Relaxed surfaces of Co3C (Pnma)

Miller indices refer to the conventional cell with roughly a = 4.9 Å, b = 6.7 Å, c = 4.4 Å. A slab's termination, or an adsorbate's site, needn't be the most stable one. Unless it was free, the lattice is the bulk crystal's, which may come from another functional.

A (031) slab with O added as an adsorbate (16 C, 48 Co and 1 O atoms, net moment 55.9 μB), relaxed in RPBE with the first 32 atoms held:
65
Lattice="4.9629 0 0 0 15.0161 0 0 0 21.2885" pbc="T T F"
C 4.238 5.505 5.93
C 3.206 13.013 5.93
Co 0.887 4.602 6.091
Co 1.594 12.111 6.091
C 0.662 0.574 6.16
C 1.819 8.082 6.16
Co 0.192 7.119 6.276
Co 2.289 14.627 6.276
Co 1.592 2.184 6.367
Co 3.41 3.927 6.44
Co 0.89 9.692 6.367
Co 4.035 11.435 6.44
Co 2.701 6.42 6.484
Co 4.743 13.928 6.484
Co 4.025 1.458 6.614
Co 3.419 8.966 6.614
C 1.874 3.988 7.6
C 0.607 11.496 7.6
Co 0.862 0.55 8.168
Co 0.19 3.203 8.203
Co 1.619 8.058 8.168
Co 2.291 10.711 8.203
Co 0.931 5.643 8.305
Co 1.551 13.151 8.305
Co 4.08 7.434 8.485
Co 3.364 14.942 8.485
Co 2.689 2.482 8.554
Co 3.358 5.003 8.617
Co 4.756 9.99 8.554
Co 4.086 12.511 8.617
C 4.375 1.606 9.006
C 3.069 9.114 9.006
C 1.894 0.02 9.771
C 0.589 7.539 9.793
Co 1.603 4.145 10.195
Co 2.277 6.662 10.218
Co 0.878 11.651 10.172
Co 0.206 14.175 10.228
Co 0.899 1.702 10.298
Co 1.605 9.208 10.317
Co 4.043 3.477 10.469
Co 3.41 11.014 10.484
Co 3.351 1.07 10.613
Co 4.75 5.943 10.565
Co 4.124 8.6 10.611
Co 2.671 13.45 10.582
C 3.063 5.122 11.145
C 4.358 12.674 11.183
Co 1.544 0.175 12.179
Co 2.29 2.708 12.271
Co 0.873 7.667 12.278
Co 0.216 10.271 12.297
Co 0.926 12.755 12.343
Co 4.075 14.471 12.421
Co 4.783 2.003 12.491
Co 1.627 5.215 12.456
Co 3.329 7.036 12.498
Co 2.675 9.621 12.49
C 3.147 1.062 12.631
Co 4.106 4.54 12.643
C 4.283 8.617 12.591
C 0.739 3.628 12.713
Co 3.371 12.076 12.698
C 1.743 11.198 12.878
O 1.849 6.704 13.525

A (031) slab with O added as an adsorbate (16 C, 48 Co and 1 O atoms, net moment 56.5 μB), relaxed in RPBE with the first 32 atoms held:
65
Lattice="4.9629 0 0 0 15.0161 0 0 0 21.2885" pbc="T T F"
C 4.238 5.505 5.93
C 3.206 13.013 5.93
Co 0.887 4.602 6.091
Co 1.594 12.111 6.091
C 0.662 0.574 6.16
C 1.819 8.082 6.16
Co 0.192 7.119 6.276
Co 2.289 14.627 6.276
Co 1.592 2.184 6.367
Co 3.41 3.927 6.44
Co 0.89 9.692 6.367
Co 4.035 11.435 6.44
Co 2.701 6.42 6.484
Co 4.743 13.928 6.484
Co 4.025 1.458 6.614
Co 3.419 8.966 6.614
C 1.874 3.988 7.6
C 0.607 11.496 7.6
Co 0.862 0.55 8.168
Co 0.19 3.203 8.203
Co 1.619 8.058 8.168
Co 2.291 10.711 8.203
Co 0.931 5.643 8.305
Co 1.551 13.151 8.305
Co 4.08 7.434 8.485
Co 3.364 14.942 8.485
Co 2.689 2.482 8.554
Co 3.358 5.003 8.617
Co 4.756 9.99 8.554
Co 4.086 12.511 8.617
C 4.375 1.606 9.006
C 3.069 9.114 9.006
C 1.885 14.997 9.743
C 0.585 7.575 9.805
Co 1.56 4.093 10.209
Co 0.877 11.659 10.169
Co 0.199 14.166 10.248
Co 0.906 1.648 10.295
Co 2.287 6.688 10.262
Co 1.596 9.243 10.288
Co 4.093 3.439 10.485
Co 3.412 11.029 10.483
Co 3.338 1.043 10.619
Co 4.775 5.983 10.561
Co 4.082 8.606 10.625
Co 2.668 13.448 10.595
C 3.088 5.054 10.909
C 4.357 12.654 11.196
C 0.572 3.679 12.01
Co 1.526 0.172 12.223
Co 2.219 2.656 12.215
Co 0.93 7.77 12.157
Co 0.222 10.289 12.289
Co 1.663 5.238 12.357
Co 0.922 12.753 12.358
Co 4.063 14.468 12.44
Co 4.751 1.963 12.461
Co 2.651 9.593 12.495
Co 4.024 4.675 12.556
Co 3.357 7.097 12.609
C 4.296 8.669 12.633
C 3.124 1.055 12.674
Co 3.361 12.087 12.716
C 1.751 11.191 12.889
O 2.921 5.684 13.691

A (031) slab (16 C and 48 Co atoms, net moment 57.7 μB), relaxed in RPBE with the first 32 atoms held:
64
Lattice="4.9629 0 0 0 15.0161 0 0 0 21.2885" pbc="T T F"
C 4.238 5.505 5.93
C 3.206 13.013 5.93
Co 0.887 4.602 6.091
Co 1.594 12.111 6.091
C 0.662 0.574 6.16
C 1.819 8.082 6.16
Co 0.192 7.119 6.276
Co 2.289 14.627 6.276
Co 1.592 2.184 6.367
Co 3.41 3.927 6.44
Co 0.89 9.692 6.367
Co 4.035 11.435 6.44
Co 2.701 6.42 6.484
Co 4.743 13.928 6.484
Co 4.025 1.458 6.614
Co 3.419 8.966 6.614
C 1.874 3.988 7.6
C 0.607 11.496 7.6
Co 0.862 0.55 8.168
Co 0.19 3.203 8.203
Co 1.619 8.058 8.168
Co 2.291 10.711 8.203
Co 0.931 5.643 8.305
Co 1.551 13.151 8.305
Co 4.08 7.434 8.485
Co 3.364 14.942 8.485
Co 2.689 2.482 8.554
Co 3.358 5.003 8.617
Co 4.756 9.99 8.554
Co 4.086 12.511 8.617
C 4.375 1.606 9.006
C 3.069 9.114 9.006
C 1.894 0.03 9.783
C 0.587 7.538 9.783
Co 1.604 4.142 10.17
Co 2.275 6.664 10.234
Co 0.877 11.65 10.17
Co 0.207 14.172 10.234
Co 0.884 1.712 10.303
Co 1.598 9.22 10.303
Co 4.031 3.5 10.482
Co 3.413 11.009 10.483
Co 3.345 1.085 10.62
Co 4.773 5.94 10.584
Co 4.1 8.594 10.62
Co 2.671 13.449 10.585
C 3.088 5.156 11.186
C 4.356 12.665 11.187
Co 1.542 0.18 12.173
Co 0.939 7.688 12.174
Co 2.261 2.724 12.302
Co 1.553 5.218 12.348
Co 0.221 10.232 12.302
Co 0.929 12.726 12.348
Co 3.372 6.958 12.422
Co 4.073 14.467 12.422
Co 4.772 2.025 12.51
Co 2.674 9.532 12.51
C 3.145 1.063 12.627
C 4.3 8.571 12.626
Co 4.076 4.543 12.694
Co 3.37 12.051 12.696
C 0.724 3.639 12.853
C 1.759 11.147 12.853
